Relaxed crystal structures

Ni4OF6 (P4/mbm), relaxed in r2SCAN+U:
{"group": "P4/mbm", "cell": {"a": 9.755, "c": 3.036}, "sites": [["O", "2d", 0, 0.5, 0], ["Ni", "4g", 0.1544, 0.6544, 0], ["Ni", "4h", 0.3934, 0.8934, 0.5], ["F", "4g", 0.2982, 0.7982, 0], ["F", "8j", 0.2405, 0.55, 0.5]]}

Li2Ni3O2F4 (C2/m), relaxed in r2SCAN+U:
{"group": "C2/m", "cell": {"a": 8.284, "b": 8.322, "c": 12.488, "beta": 89.19}, "sites": [["Ni", "4i", 0.1252, 0, 0.0835], ["Li", "8j", 0.3777, 0.2472, 0.0807], ["F", "4i", 0.3648, 0, 0.0902], ["F", "4i", 0.8859, 0, 0.0756], ["F", "8j", 0.1264, 0.2375, 0.0822], ["Ni", "4i", 0.3827, 0, 0.2506], ["Li", "8j", 0.1378, 0.2704, 0.2469], ["F", "4i", 0.1372, 0, 0.2446], ["F", "4i", 0.6209, 0, 0.2519], ["F", "8j", 0.3789, 0.2397, 0.2425], ["Ni", "4i", 0.121, 0, 0.415], ["Ni", "4i", 0.6312, 0, 0.419], ["Ni", "8j", 0.3766, 0.2552, 0.4178], ["O", "4i", 0.3771, 0, 0.411], ["O", "4i", 0.8751, 0, 0.4241], ["O", "8j", 0.1266, 0.2512, 0.4146]]}

Ni4OF6 (P-1), relaxed in r2SCAN+U:
{"group": "P-1", "cell": {"a": 5.659, "b": 7.275, "c": 6.957, "alpha": 64.97, "beta": 103.03, "gamma": 109.3}, "sites": [["Ni", "2i", 0.2169, 0.0792, 0.1407], ["Ni", "2i", 0.2179, 0.5879, 0.1435], ["Ni", "2i", 0.6902, 0.2447, 0.4196], ["Ni", "2i", 0.6654, 0.71, 0.4112], ["F", "2i", 0.1042, 0.8544, 0.0205], ["F", "2i", 0.5873, 0.735, 0.1046], ["F", "2i", 0.8554, 0.4179, 0.1548], ["F", "2i", 0.329, 0.3007, 0.2699], ["F", "2i", 0.5347, 0.9937, 0.321], ["F", "2i", 0.0301, 0.8762, 0.3957], ["O", "2i", 0.296, 0.5756, 0.4365]]}

Ni6OF10 (P-1), relaxed in r2SCAN+U:
{"group": "P-1", "cell": {"a": 5.607, "b": 7.263, "c": 9.877, "alpha": 90.38, "beta": 98.64, "gamma": 108.43}, "sites": [["Ni", "2i", 0.2319, 0.1423, 0.0841], ["Ni", "2i", 0.2341, 0.6432, 0.0884], ["Ni", "2i", 0.6913, 0.4246, 0.264], ["Ni", "2i", 0.6944, 0.936, 0.2709], ["Ni", "2i", 0.1857, 0.7077, 0.4502], ["Ni", "2i", 0.1597, 0.172, 0.4432], ["F", "2i", 0.1033, 0.8591, 0.0235], ["F", "2i", 0.596, 0.7987, 0.081], ["F", "2i", 0.8731, 0.488, 0.1031], ["F", "2i", 0.3623, 0.4247, 0.152], ["F", "2i", 0.5672, 0.1483, 0.1923], ["F", "2i", 0.0599, 0.0734, 0.2467], ["F", "2i", 0.3335, 0.7663, 0.2807], ["F", "2i", 0.8158, 0.7011, 0.3485], ["F", "2i", 0.0222, 0.4166, 0.3843], ["F", "2i", 0.5208, 0.3358, 0.4289], ["O", "2i", 0.7904, 0.0493, 0.4594]]}

Ni5OF8 (P-1), relaxed in r2SCAN+U:
{"group": "P-1", "cell": {"a": 5.625, "b": 7.261, "c": 8.959, "alpha": 98.27, "beta": 110.69, "gamma": 108.81}, "sites": [["Ni", "1a", 0, 0, 0], ["Ni", "1c", 0, 0.5, 0], ["Ni", "2i", 0.5586, 0.3429, 0.2124], ["Ni", "2i", 0.5643, 0.8549, 0.2204], ["Ni", "2i", 0.1581, 0.6915, 0.4396], ["Ni", "2i", 0.1288, 0.1535, 0.4322], ["F", "2i", 0.6445, 0.3508, 0.0145], ["F", "2i", 0.1659, 0.3068, 0.0835], ["F", "2i", 0.3953, 0.0412, 0.1274], ["F", "2i", 0.9191, 0.9811, 0.1952], ["F", "2i", 0.2087, 0.6917, 0.2327], ["F", "2i", 0.7297, 0.6485, 0.3154], ["F", "2i", 0.9568, 0.3768, 0.3589], ["F", "2i", 0.4824, 0.311, 0.4141], ["O", "2i", 0.7672, 0.0342, 0.45]]}

Ni5OF8 (P-1), relaxed in r2SCANh:
{"group": "P-1", "cell": {"a": 5.604, "b": 7.255, "c": 8.867, "alpha": 96.77, "beta": 111.56, "gamma": 108.06}, "sites": [["Ni", "1a", 0, 0, 0], ["Ni", "1c", 0, 0.5, 0], ["Ni", "2i", 0.5674, 0.3371, 0.2156], ["Ni", "2i", 0.5564, 0.8408, 0.2138], ["Ni", "2i", 0.1374, 0.6501, 0.4343], ["Ni", "2i", 0.1181, 0.18, 0.4214], ["F", "2i", 0.6452, 0.3514, 0.0131], ["F", "2i", 0.1671, 0.3011, 0.0776], ["F", "2i", 0.3918, 0.0336, 0.1318], ["F", "2i", 0.9122, 0.9808, 0.1988], ["F", "2i", 0.2115, 0.686, 0.2337], ["F", "2i", 0.7279, 0.653, 0.3176], ["O", "2i", 0.9365, 0.3611, 0.3637], ["F", "2i", 0.4732, 0.3093, 0.4145], ["F", "2i", 0.7551, 0.0186, 0.4571]]}

Ni5OF8 (Immm), relaxed in r2SCAN+U:
{"group": "Immm", "cell": {"a": 9.539, "b": 10.853, "c": 3.05}, "sites": [["O", "2a", 0, 0, 0], ["Ni", "2b", 0, 0.5, 0.5], ["Ni", "4f", 0.346, 0.5, 0], ["Ni", "4g", 0, 0.1961, 0], ["F", "4g", 0, 0.3793, 0], ["F", "4e", 0.2909, 0, 0], ["F", "8n", 0.3629, 0.3154, 0]]}

Ni5OF8 (C2/m), relaxed in r2SCAN+U:
{"group": "C2/m", "cell": {"a": 14.268, "b": 3.049, "c": 9.52, "beta": 130.59}, "sites": [["O", "2a", 0, 0, 0], ["Ni", "2c", 0, 0, 0.5], ["Ni", "4i", 0.5085, 0, 0.8543], ["Ni", "4i", 0.1962, 0, 0.2054], ["F", "4i", 0.3795, 0, 0.3943], ["F", "4i", 0.0152, 0, 0.7237], ["F", "4i", 0.6921, 0, 0.0635], ["F", "4i", 0.6769, 0, 0.3229]]}
